Relaxed point defects in Cd5Te4Se (P3m1)

Each is one defect in a periodic cell, named by the atoms that it adds and removes. Nearby atoms may have rearranged, and its site needn't be the most stable one. Unless it was free, the lattice is the bulk crystal's, which may come from another functional.

One Se vacancy (Cd40Se7Te32), relaxed in r2SCAN+rVV10:
79
Lattice="-9.0929 0 0 4.5464 -7.8747 0 0 0 37.2441" pbc="T T T"
Cd -0.073 -7.832 0.141
Cd 4.446 -7.823 0.086
Cd -2.368 -3.875 0.086
Cd 2.155 -3.868 0.119
Se -4.648 -5.191 0.818
Se -0.113 -5.193 0.847
Se -6.925 -1.242 0.847
Se -2.341 -1.273 0.896
Cd -4.581 -5.229 3.453
Cd -0.169 -5.17 3.505
Cd -6.973 -1.205 3.505
Cd -2.338 -1.275 3.568
Te -0.099 -7.817 4.435
Te 2.173 -3.879 4.397
Te 4.439 -7.767 4.64
Te -2.42 -3.898 4.64
Cd 1.505 -3.493 7.069
Cd -4.405 -0.081 7.25
Cd -4.464 -7.472 7.53
Cd -2.58 -4.21 7.53
Se -2.173 -1.37 7.917
Se -0.109 -5.318 7.99
Se -6.815 -1.183 7.99
Cd -4.178 -5.462 9.708
Cd -2.173 -1.37 10.566
Cd 0.148 -5.228 10.661
Cd -6.764 -1.451 10.661
Te -6.445 -4.153 11.274
Te -4.449 -7.826 11.434
Te -2.266 -4.045 11.434
Te -4.468 -0.045 11.507
Cd -6.648 -4.036 14.112
Cd -2.208 -4.017 14.271
Cd -8.991 -0.016 14.271
Cd -4.461 -0.049 14.321
Te 0.134 -5.262 15.224
Te -6.742 -1.421 15.224
Te -4.456 -5.302 15.342
Te -2.165 -1.374 15.262
Cd 0.082 -5.274 18.057
Cd -6.758 -1.371 18.057
Cd -2.205 -1.351 18.09
Cd -4.482 -5.286 18.169
Te -6.763 -3.969 19.139
Te -2.188 -3.973 19.119
Te -9.019 -0.055 19.119
Te -4.492 -0.031 19.076
Cd -2.229 -3.955 21.949
Cd -9.055 -0.029 21.949
Cd -4.513 -0.019 21.909
Cd -6.789 -3.954 21.968
Te -4.508 -5.272 22.959
Te 0.033 -5.28 22.968
Te -6.777 -1.325 22.968
Te -2.247 -1.327 22.959
Cd -4.54 -5.253 25.789
Cd 0.004 -5.255 25.797
Cd -6.813 -1.313 25.797
Cd -2.269 -1.314 25.79
Te -6.815 -3.94 26.811
Te -2.269 -3.938 26.812
Te -9.09 -0.002 26.812
Te -4.541 -0.003 26.817
Cd -0.028 -7.858 29.645
Cd 4.524 -7.858 29.643
Cd -2.298 -3.925 29.643
Cd 2.245 -3.921 29.642
Te -4.576 -5.232 30.661
Te -0.026 -5.235 30.668
Te -6.845 -1.297 30.668
Te -2.3 -1.297 30.654
Cd -4.614 -5.21 33.491
Cd -0.057 -5.223 33.5
Cd -6.871 -1.276 33.5
Cd -2.338 -1.275 33.481
Te -0.054 -7.843 34.534
Te 4.482 -7.839 34.495
Te -2.336 -3.899 34.495
Te 2.208 -3.899 34.519
